Relaxed structures: amorphous BPO4 on GaN

The learned potential PET-MAD made the insulator by melting and quenching. DFT then relaxed each cell, the stacks only partly.

A periodic stack with two interfaces, and hydrogen caps where the channel is cut (B21Ga120H18N120O93P21), relaxed in r2SCAN:
393
Lattice="9.5674 5.5237 0 -9.5674 5.5237 0 0 0 49.3362" pbc="T T T"
Ga 3.171 5.531 0.031
Ga 4.769 8.287 0.027
Ga -3.119 5.557 0.085
Ga 0.032 5.511 0.162
Ga 6.471 5.52 0.178
N 4.812 4.622 0.545
N -3.183 1.847 0.593
N 0.016 1.915 0.614
N -4.732 4.595 0.649
N -7.99 4.66 0.556
N -3.194 7.414 0.62
N -0.025 7.388 0.636
N 3.159 7.383 0.632
N -1.555 4.595 0.711
N 1.643 4.558 0.688
N -6.319 7.312 0.684
N -1.564 10.1 0.724
Ga -3.184 1.854 2.594
Ga 0.003 1.862 2.567
Ga -7.975 4.619 2.558
Ga -4.778 4.609 2.599
Ga -1.59 4.596 2.622
Ga 1.601 4.587 2.615
Ga 4.781 4.595 2.575
Ga -6.369 7.357 2.596
Ga -3.192 7.381 2.569
Ga -0.01 7.377 2.59
Ga 3.179 7.369 2.592
Ga -1.582 10.114 2.64
N 0 0 3.237
N -4.784 2.762 3.237
N -1.595 2.762 3.237
N 1.595 2.762 3.237
N 4.784 2.762 3.237
N -6.378 5.524 3.237
N -3.189 5.524 3.237
N 0 5.524 3.237
N 3.189 5.524 3.237
N 6.378 5.524 3.237
N -1.595 8.286 3.237
N 1.595 8.286 3.237
Ga 0 0 5.194
Ga -4.784 2.762 5.194
Ga -1.595 2.762 5.194
Ga 1.595 2.762 5.194
Ga 4.784 2.762 5.194
Ga -6.378 5.524 5.194
Ga -3.189 5.524 5.194
Ga 0 5.524 5.194
Ga 3.189 5.524 5.194
Ga 6.378 5.524 5.194
Ga -1.595 8.286 5.194
Ga 1.595 8.286 5.194
N -3.189 1.841 5.835
N 0 1.841 5.835
N 3.189 1.841 5.835
N -7.973 4.603 5.835
N -4.784 4.603 5.835
N -1.595 4.603 5.835
N 1.595 4.603 5.835
N 4.784 4.603 5.835
N 7.973 4.603 5.835
N -3.189 7.365 5.835
N 0 7.365 5.835
N 3.189 7.365 5.835
Ga -3.189 1.841 7.791
Ga 0 1.841 7.791
Ga 3.189 1.841 7.791
Ga -7.973 4.603 7.791
Ga -4.784 4.603 7.791
Ga -1.595 4.603 7.791
Ga 1.595 4.603 7.791
Ga 4.784 4.603 7.791
Ga 7.973 4.603 7.791
Ga -3.189 7.365 7.791
Ga 0 7.365 7.791
Ga 3.189 7.365 7.791
N 0 0 8.432
N -4.784 2.762 8.432
N -1.595 2.762 8.432
N 1.595 2.762 8.432
N 4.784 2.762 8.432
N -6.378 5.524 8.432
N -3.189 5.524 8.432
N 0 5.524 8.432
N 3.189 5.524 8.432
N 6.378 5.524 8.432
N -1.595 8.286 8.432
N 1.595 8.286 8.432
Ga 0 0 10.389
Ga -4.784 2.762 10.389
Ga -1.595 2.762 10.389
Ga 1.595 2.762 10.389
Ga 4.784 2.762 10.389
Ga -6.378 5.524 10.389
Ga -3.189 5.524 10.389
Ga 0 5.524 10.389
Ga 3.189 5.524 10.389
Ga 6.378 5.524 10.389
Ga -1.595 8.286 10.389
Ga 1.595 8.286 10.389
N -3.189 1.841 11.029
N 0 1.841 11.029
N 3.189 1.841 11.029
N -7.973 4.603 11.029
N -4.784 4.603 11.029
N -1.595 4.603 11.029
N 1.595 4.603 11.029
N 4.784 4.603 11.029
N 7.973 4.603 11.029
N -3.189 7.365 11.029
N 0 7.365 11.029
N 3.189 7.365 11.029
H -3.189 1.841 12.049
H 0 1.841 12.049
H 3.189 1.841 12.049
H -7.973 4.603 12.049
H -1.595 4.603 12.049
H 4.784 4.603 12.049
H -3.189 7.365 12.049
H 0 7.365 12.049
H 3.189 7.365 12.049
H -3.189 1.841 16.009
H 0 1.841 16.009
H 3.189 1.841 16.009
H -7.973 4.603 16.009
H -1.595 4.603 16.009
H 4.784 4.603 16.009
H -3.189 7.365 16.009
H 0 7.365 16.009
H 3.189 7.365 16.009
N -3.189 1.841 17.029
N 0 1.841 17.029
N 3.189 1.841 17.029
N -7.973 4.603 17.029
N -4.784 4.603 17.029
N -1.595 4.603 17.029
N 1.595 4.603 17.029
N 4.784 4.603 17.029
N 7.973 4.603 17.029
N -3.189 7.365 17.029
N 0 7.365 17.029
N 3.189 7.365 17.029
Ga 0 0 17.669
Ga -4.784 2.762 17.669
Ga -1.595 2.762 17.669
Ga 1.595 2.762 17.669
Ga 4.784 2.762 17.669
Ga -6.378 5.524 17.669
Ga -3.189 5.524 17.669
Ga 0 5.524 17.669
Ga 3.189 5.524 17.669
Ga 6.378 5.524 17.669
Ga -1.595 8.286 17.669
Ga 1.595 8.286 17.669
N 0 0 19.626
N -4.784 2.762 19.626
N -1.595 2.762 19.626
N 1.595 2.762 19.626
N 4.784 2.762 19.626
N -6.378 5.524 19.626
N -3.189 5.524 19.626
N 0 5.524 19.626
N 3.189 5.524 19.626
N 6.378 5.524 19.626
N -1.595 8.286 19.626
N 1.595 8.286 19.626
Ga -3.189 1.841 20.266
Ga 0 1.841 20.266
Ga 3.189 1.841 20.266
Ga -7.973 4.603 20.266
Ga -4.784 4.603 20.266
Ga -1.595 4.603 20.266
Ga 1.595 4.603 20.266
Ga 4.784 4.603 20.266
Ga 7.973 4.603 20.266
Ga -3.189 7.365 20.266
Ga 0 7.365 20.266
Ga 3.189 7.365 20.266
N -3.189 1.841 22.223
N 0 1.841 22.223
N 3.189 1.841 22.223
N -7.973 4.603 22.223
N -4.784 4.603 22.223
N -1.595 4.603 22.223
N 1.595 4.603 22.223
N 4.784 4.603 22.223
N 7.973 4.603 22.223
N -3.189 7.365 22.223
N 0 7.365 22.223
N 3.189 7.365 22.223
Ga 0 0 22.863
Ga -4.784 2.762 22.863
Ga -1.595 2.762 22.863
Ga 1.595 2.762 22.863
Ga 4.784 2.762 22.863
Ga -6.378 5.524 22.863
Ga -3.189 5.524 22.863
Ga 0 5.524 22.863
Ga 3.189 5.524 22.863
Ga 6.378 5.524 22.863
Ga -1.595 8.286 22.863
Ga 1.595 8.286 22.863
N 0 0 24.82
N -4.784 2.762 24.82
N -1.595 2.762 24.82
N 1.595 2.762 24.82
N 4.784 2.762 24.82
N -6.378 5.524 24.82
N -3.189 5.524 24.82
N 0 5.524 24.82
N 3.189 5.524 24.82
N 6.378 5.524 24.82
N -1.595 8.286 24.82
N 1.595 8.286 24.82
Ga 0.002 1.855 25.429
Ga -1.591 4.593 25.45
Ga -3.186 7.368 25.449
Ga -1.607 10.107 25.44
Ga -3.183 1.846 25.45
Ga 3.179 1.836 25.507
Ga -7.959 4.602 25.477
Ga -4.796 4.602 25.487
Ga 1.593 4.602 25.512
Ga 4.772 4.607 25.474
Ga 0.001 7.365 25.465
Ga 3.182 7.36 25.506
N 0.007 1.848 27.314
N -7.95 4.612 27.441
N -1.613 4.559 27.378
N 4.765 4.594 27.423
N -3.194 7.34 27.378
N -0.002 7.346 27.392
N 6.384 7.358 27.381
N -1.635 10.038 27.379
N -4.824 4.591 27.483
N 1.565 4.601 27.49
N -6.38 7.345 27.493
N 3.172 7.354 27.467
Ga 9.537 5.505 27.874
Ga -1.578 2.726 28.025
Ga -3.2 5.494 27.977
Ga -0.043 5.512 28.033
Ga 6.396 5.507 27.979
Ga -4.751 8.271 28.002
Ga -1.588 8.222 28.08
Ga 1.563 8.28 28.096
Ga 4.794 8.268 28.053
Ga 1.577 2.738 28.177
Ga -6.398 5.526 28.185
Ga 3.184 5.473 28.206
O 8.956 5.655 29.583
O 2.815 3.829 29.673
O 1.074 1.96 29.832
O -2.964 5.553 29.8
O 6.104 5.714 29.811
O 1.17 8.486 29.827
O -1.37 2.497 29.878
O -4.398 2.585 29.929
O -0.416 5.576 29.864
O 3.629 6.18 29.947
O -1.698 7.739 29.894
O -4.536 8.275 29.912
O -6.256 5.514 30.112
P -0.313 1.461 30.291
P -1.712 6.268 30.333
P 5.019 6.652 30.339
P 3.797 3.235 30.642
B 1.098 8.856 31.114
O 3.143 2.119 31.479
P -6.386 6.049 31.535
O 0.188 9.758 31.58
O -0.278 1.115 31.787
O 4.117 4.266 31.786
O -1.802 6.206 31.874
O 5.196 6.478 31.931
O 2.035 8.334 32.008
O -2.093 3.675 32.292
B -9.144 5.42 32.252
O -7.66 5.694 32.256
O -5.194 5.714 32.415
P 5.123 5.083 32.676
O 6.435 4.401 32.859
P -2.04 4.976 32.93
B 1.907 7.403 32.956
O 0.781 6.631 33.063
O -4.03 7.636 33.317
B -4.377 6.268 33.582
O -0.075 10.828 33.718
O -3.255 5.407 33.768
O 2.99 7.162 33.771
O -1.547 8.039 33.831
O -0.854 5.17 33.925
O 4.42 5.312 34.002
B 0.113 6.119 34.127
P -2.919 8.492 34.09
O 2.534 2.249 34.269
B 3.333 6.06 34.465
O -7.445 5.274 34.92
O -5.151 6.137 34.886
P -9.004 5.365 35.057
P -6.558 6.665 35.082
O -3.393 9.073 35.346
O 0.479 6.314 35.442
O 2.77 5.615 35.597
O 0.322 1.24 35.775
B 1.58 6.021 36.15
O 0.087 9.841 36.07
O -6.877 6.863 36.658
P 1.156 1.491 37.158
O 1.587 6.169 37.504
B 0.424 9.91 37.503
O 1.761 9.079 37.621
O 0.878 2.748 37.814
O -8.758 5.724 37.951
O -0.504 9.271 38.367
B 1.093 6.198 38.734
P 2.244 8.539 38.93
O 3.8 8.199 38.961
O 0.378 5.226 39.315
O 7.61 5.379 39.301
B -1.331 9.669 39.346
O 1.43 7.356 39.498
O 2.423 9.594 40.099
P -5.542 3.579 40.331
O -3.095 1.856 40.444
O -4.535 4.601 40.362
B 0.325 4.623 40.526
O -1.546 8.847 40.471
O -0.226 3.395 40.613
P 7.426 6.301 40.576
O -0.629 1.09 40.893
B 0.16 2.192 41.083
O 3.293 5.048 41.382
O 3.826 8.092 41.494
O 1.386 2.019 41.684
O 7.067 5.236 41.715
O 0.762 5.281 41.678
P -1.681 9.412 41.955
P 2.206 5.435 42.259
B 2.881 8.076 42.504
O -0.41 9.515 42.65
O -2.754 8.504 42.704
O 2.204 6.933 42.796
B 1.817 1.485 42.853
O -6.436 7.118 43.186
O 2.664 9.189 43.246
O -1.548 1.674 43.554
O 2.139 4.696 43.648
O 0.936 0.909 43.777
O 0.344 3.215 44.112
O -4.384 7.462 44.218
P -3.447 8.712 44.159
P -0.295 1.77 44.273
O 5.459 4.474 44.336
B -5.769 7.427 44.341
B 1.274 4.094 44.507
B 2.385 9.207 44.575
O -2.35 8.347 45.223
O 1.209 8.995 45.185
O -6.047 3.828 45.379
O 3.125 2.127 45.498
O -1.467 4.811 45.582
O -0.359 1.479 45.818
O 1.447 4.36 45.843
O 8.13 4.892 45.822
O 1.432 6.817 45.878
O -3.889 4.411 46.073
B -1.863 9.173 46.241
B 1.276 8.152 46.275
B 8.579 5.972 46.501
P -5.278 4.089 46.677
P -2.38 4.587 46.688
P 1.512 5.559 46.78
B 3.237 2.397 46.873
O 4.449 2.685 47.436
O -2.19 3.291 47.54
O -5.9 5.244 47.461
O 2.839 5.549 47.529
O 4.387 8.348 47.527
O 1.282 8.575 47.529
O -1.779 8.725 47.501
O 2.049 2.362 47.565
O 0.299 5.518 47.679
O -2.632 5.764 47.667
O 8.445 6.102 47.859
Ga -1.59 2.798 49.231
Ga -4.799 8.257 49.225
Ga -0.073 0.075 49.33
Ga 1.683 2.715 49.313
Ga -6.323 5.512 49.314
Ga -1.608 8.302 49.252
Ga 1.552 8.311 49.316

A periodic stack with two interfaces, and hydrogen caps where the channel is cut (B21Ga120H18N120O93P21), relaxed in r2SCAN:
393
Lattice="9.5674 5.5237 0 -9.5674 5.5237 0 0 0 48.8522" pbc="T T T"
Ga 1.638 2.771 0.047
Ga -9.538 5.534 0.031
Ga -6.394 5.513 0.021
Ga 3.178 5.521 0.034
Ga 4.789 8.245 0.043
Ga 6.356 5.502 0.077
Ga -4.783 8.278 0.098
N -1.629 4.577 0.521
N -4.798 4.573 0.604
N 0.02 7.347 0.627
N -1.578 10.133 0.582
N 1.573 10.091 0.646
N -3.157 1.834 0.665
N 0.021 1.841 0.675
N 1.618 4.587 0.672
N 4.766 4.587 0.697
N -6.35 7.343 0.714
N -3.154 7.377 0.666
N 3.186 7.359 0.672
Ga -1.6 4.597 2.544
Ga -3.18 1.845 2.598
Ga 0.001 1.843 2.602
Ga -4.789 4.6 2.58
Ga 1.602 4.599 2.604
Ga 4.775 4.6 2.619
Ga -6.376 7.363 2.619
Ga -3.181 7.369 2.599
Ga 0.008 7.366 2.569
Ga 3.183 7.367 2.597
Ga -1.589 10.126 2.575
Ga 1.59 10.117 2.586
N 0 0 3.237
N -4.784 2.762 3.237
N -1.595 2.762 3.237
N 1.595 2.762 3.237
N 4.784 2.762 3.237
N -6.378 5.524 3.237
N -3.189 5.524 3.237
N 0 5.524 3.237
N 3.189 5.524 3.237
N 6.378 5.524 3.237
N -1.595 8.286 3.237
N 1.595 8.286 3.237
Ga 0 0 5.194
Ga -4.784 2.762 5.194
Ga -1.595 2.762 5.194
Ga 1.595 2.762 5.194
Ga 4.784 2.762 5.194
Ga -6.378 5.524 5.194
Ga -3.189 5.524 5.194
Ga 0 5.524 5.194
Ga 3.189 5.524 5.194
Ga 6.378 5.524 5.194
Ga -1.595 8.286 5.194
Ga 1.595 8.286 5.194
N -3.189 1.841 5.835
N 0 1.841 5.835
N 3.189 1.841 5.835
N -7.973 4.603 5.835
N -4.784 4.603 5.835
N -1.595 4.603 5.835
N 1.595 4.603 5.835
N 4.784 4.603 5.835
N 7.973 4.603 5.835
N -3.189 7.365 5.835
N 0 7.365 5.835
N 3.189 7.365 5.835
Ga -3.189 1.841 7.792
Ga 0 1.841 7.792
Ga 3.189 1.841 7.792
Ga -7.973 4.603 7.792
Ga -4.784 4.603 7.792
Ga -1.595 4.603 7.792
Ga 1.595 4.603 7.792
Ga 4.784 4.603 7.792
Ga 7.973 4.603 7.792
Ga -3.189 7.365 7.792
Ga 0 7.365 7.792
Ga 3.189 7.365 7.792
N 0 0 8.432
N -4.784 2.762 8.432
N -1.595 2.762 8.432
N 1.595 2.762 8.432
N 4.784 2.762 8.432
N -6.378 5.524 8.432
N -3.189 5.524 8.432
N 0 5.524 8.432
N 3.189 5.524 8.432
N 6.378 5.524 8.432
N -1.595 8.286 8.432
N 1.595 8.286 8.432
Ga 0 0 10.389
Ga -4.784 2.762 10.389
Ga -1.595 2.762 10.389
Ga 1.595 2.762 10.389
Ga 4.784 2.762 10.389
Ga -6.378 5.524 10.389
Ga -3.189 5.524 10.389
Ga 0 5.524 10.389
Ga 3.189 5.524 10.389
Ga 6.378 5.524 10.389
Ga -1.595 8.286 10.389
Ga 1.595 8.286 10.389
N -3.189 1.841 11.029
N 0 1.841 11.029
N 3.189 1.841 11.029
N -7.973 4.603 11.029
N -4.784 4.603 11.029
N -1.595 4.603 11.029
N 1.595 4.603 11.029
N 4.784 4.603 11.029
N 7.973 4.603 11.029
N -3.189 7.365 11.029
N 0 7.365 11.029
N 3.189 7.365 11.029
H -3.189 1.841 12.049
H 0 1.841 12.049
H 3.189 1.841 12.049
H -7.973 4.603 12.049
H -1.595 4.603 12.049
H 4.784 4.603 12.049
H -3.189 7.365 12.049
H 0 7.365 12.049
H 3.189 7.365 12.049
H -3.189 1.841 16.009
H 0 1.841 16.009
H 3.189 1.841 16.009
H -7.973 4.603 16.009
H -1.595 4.603 16.009
H 4.784 4.603 16.009
H -3.189 7.365 16.009
H 0 7.365 16.009
H 3.189 7.365 16.009
N -3.189 1.841 17.029
N 0 1.841 17.029
N 3.189 1.841 17.029
N -7.973 4.603 17.029
N -4.784 4.603 17.029
N -1.595 4.603 17.029
N 1.595 4.603 17.029
N 4.784 4.603 17.029
N 7.973 4.603 17.029
N -3.189 7.365 17.029
N 0 7.365 17.029
N 3.189 7.365 17.029
Ga 0 0 17.669
Ga -4.784 2.762 17.669
Ga -1.595 2.762 17.669
Ga 1.595 2.762 17.669
Ga 4.784 2.762 17.669
Ga -6.378 5.524 17.669
Ga -3.189 5.524 17.669
Ga 0 5.524 17.669
Ga 3.189 5.524 17.669
Ga 6.378 5.524 17.669
Ga -1.595 8.286 17.669
Ga 1.595 8.286 17.669
N 0 0 19.626
N -4.784 2.762 19.626
N -1.595 2.762 19.626
N 1.595 2.762 19.626
N 4.784 2.762 19.626
N -6.378 5.524 19.626
N -3.189 5.524 19.626
N 0 5.524 19.626
N 3.189 5.524 19.626
N 6.378 5.524 19.626
N -1.595 8.286 19.626
N 1.595 8.286 19.626
Ga -3.189 1.841 20.266
Ga 0 1.841 20.266
Ga 3.189 1.841 20.266
Ga -7.973 4.603 20.266
Ga -4.784 4.603 20.266
Ga -1.595 4.603 20.266
Ga 1.595 4.603 20.266
Ga 4.784 4.603 20.266
Ga 7.973 4.603 20.266
Ga -3.189 7.365 20.266
Ga 0 7.365 20.266
Ga 3.189 7.365 20.266
N -3.189 1.841 22.223
N 0 1.841 22.223
N 3.189 1.841 22.223
N -7.973 4.603 22.223
N -4.784 4.603 22.223
N -1.595 4.603 22.223
N 1.595 4.603 22.223
N 4.784 4.603 22.223
N 7.973 4.603 22.223
N -3.189 7.365 22.223
N 0 7.365 22.223
N 3.189 7.365 22.223
Ga 0 0 22.863
Ga -4.784 2.762 22.863
Ga -1.595 2.762 22.863
Ga 1.595 2.762 22.863
Ga 4.784 2.762 22.863
Ga -6.378 5.524 22.863
Ga -3.189 5.524 22.863
Ga 0 5.524 22.863
Ga 3.189 5.524 22.863
Ga 6.378 5.524 22.863
Ga -1.595 8.286 22.863
Ga 1.595 8.286 22.863
N 0 0 24.82
N -4.784 2.762 24.82
N -1.595 2.762 24.82
N 1.595 2.762 24.82
N 4.784 2.762 24.82
N -6.378 5.524 24.82
N -3.189 5.524 24.82
N 0 5.524 24.82
N 3.189 5.524 24.82
N 6.378 5.524 24.82
N -1.595 8.286 24.82
N 1.595 8.286 24.82
Ga 3.178 1.834 25.442
Ga -7.971 4.604 25.424
Ga -3.196 7.364 25.428
Ga -3.185 1.847 25.468
Ga -0.003 1.845 25.453
Ga -4.783 4.598 25.505
Ga -1.606 4.605 25.457
Ga 1.608 4.607 25.452
Ga 4.786 4.621 25.472
Ga 7.96 4.614 25.47
Ga 0.002 7.368 25.458
Ga 3.2 7.363 25.499
N 1.59 10.125 27.331
N 3.149 1.819 27.383
N -3.158 1.884 27.394
N -0.008 1.853 27.399
N -1.632 4.643 27.408
N 1.618 4.62 27.383
N 7.94 4.634 27.441
N 4.798 4.653 27.414
N -3.222 7.388 27.35
N -0.011 7.38 27.442
N -4.785 4.609 27.51
N 3.209 7.372 27.471
Ga 4.746 2.789 27.934
Ga -0.003 0.006 27.961
Ga -1.593 2.793 28.036
Ga 1.601 2.777 28.012
Ga -6.41 5.522 28.039
Ga 0.007 5.524 27.964
Ga -1.638 8.308 27.976
Ga 1.607 8.298 28.005
Ga 3.2 5.512 28.133
Ga -3.204 5.588 28.071
Ga 6.361 5.595 28.129
Ga -4.743 2.744 28.163
O 4.253 2.857 29.655
O 1.26 2.993 29.839
O -0.026 5.206 29.793
O -1.952 8.238 29.799
O 1.53 8.647 29.846
O 0.247 10.845 29.795
O -4.381 2.585 29.946
O -1.263 3.017 29.897
O -6.783 5.331 29.886
O 3.058 5.616 29.933
O 6.3 5.947 29.924
O -3.235 6.037 29.912
P 0.016 3.765 30.306
P 1.504 10.119 30.301
B 5.855 7.082 30.536
P -2.724 7.254 30.683
B 4.669 3.206 30.867
B 3.284 5.21 31.189
O -3.827 8.021 31.442
O 4.084 4.168 31.619
O 0.175 3.915 31.845
O -1.757 6.758 31.78
O 6.126 7.166 31.942
O 1.395 10.133 31.852
B -0.563 7.391 32.12
O 0.482 6.554 32.209
O 2.772 5.929 32.257
O -0.539 8.734 32.27
B 1.763 6.752 32.589
B 0.227 9.803 32.568
O 0.037 1.766 32.733
B 0.591 2.998 32.772
O 4.235 8.286 32.884
B 5.45 7.656 32.966
O 1.997 7.782 33.475
O -0.128 10.648 33.552
B 0.256 0.874 33.746
O 1.538 3.35 33.699
B 3.269 8.053 33.816
O -3.835 7.635 34.184
O 5.951 7.482 34.327
O -6.322 7.287 34.637
O 0.845 1.305 34.917
P 1.868 2.502 35.022
O -0.667 8.576 35.081
P -4.82 7.213 35.158
O 3.635 7.871 35.153
O 7.109 5.026 35.255
O -4.728 5.584 35.45
O 1.731 9.751 35.373
P 5.093 7.668 35.596
O -2.2 5.015 35.664
P -1.713 9.501 35.928
P 0.599 9.071 35.98
O 1.894 3.282 36.234
P -3.524 4.923 36.232
O -4.024 3.378 36.416
O 5.024 6.477 36.542
O -4.827 7.832 36.56
O 0.972 7.81 36.771
O -2.505 8.499 36.779
O -0.428 9.971 36.834
B -3.817 8.506 37.391
O 5.207 4.307 37.707
O -3.775 5.389 37.703
P 5.637 5.749 37.918
B 1.131 7.349 38.066
O 6.998 6.156 38.159
O 2.5 7.309 38.403
O -3.664 7.742 38.639
O 0.126 6.972 38.793
P -3.353 6.289 38.951
O 4.618 6.292 39.027
O 2.451 4.981 39.297
O -1.961 5.914 39.311
P 3.11 6.365 39.47
O -4.442 5.804 39.933
B -0.538 6.332 39.891
O 0.089 5.057 40.219
O 1.38 2.865 40.257
P 1.41 4.295 40.456
O 3.001 6.897 40.861
O -0.765 7.213 40.962
P -4.562 6.041 41.548
O -6.101 6.451 41.637
O 2.097 4.815 41.748
O -8.076 4.816 41.831
O -4.416 4.588 42.005
O -3.671 7.081 42.023
B 2.298 6.191 42.135
P -7.31 5.836 42.505
O 1.155 6.904 42.475
P -0.414 7.028 42.483
O -1.01 1.021 42.718
O -1.027 5.606 42.808
O 1.499 1.642 42.972
O -0.156 3.457 43.028
B -1.295 4.293 43.037
O 3.335 6.26 43.163
P -0.052 1.919 43.311
O -2.501 3.762 43.257
B -3.901 4.003 43.283
O 4.954 8.171 43.303
O -0.874 8.073 43.373
O -6.577 5.37 43.812
P 4.007 7.29 44.051
O -4.317 4.809 44.4
B -5.382 5.6 44.476
O 0.038 1.953 44.94
O 3.056 8.113 44.941
O 4.857 6.376 45.05
O -5.338 6.759 45.235
O 1.21 6.745 45.355
O -3.031 7.612 45.391
O 7.855 5.703 45.472
O -1.082 6.358 45.669
B 1.999 7.724 45.836
P -0.853 1.198 46.027
B -1.759 7.482 45.993
B 0.209 6.138 46.075
P -4.216 7.131 46.238
P 4.822 6.38 46.623
O 0.351 0.47 46.935
B 1.719 1.092 46.968
O -1.416 2.288 46.969
O -1.413 8.3 47.011
O 1.893 8.37 47
O 1.732 2.421 47.111
O 0.503 5.359 47.124
O 5.962 5.525 47.125
O -6.862 5.728 47.122
O 3.477 5.773 47.052
O -3.789 5.913 47.078
O 4.938 7.845 47.074
O -4.757 8.257 47.106
Ga -1.562 2.696 48.792
Ga 0.022 5.499 48.846
Ga -3.24 5.561 48.836
Ga -1.562 8.271 48.81
Ga 1.609 8.261 48.785
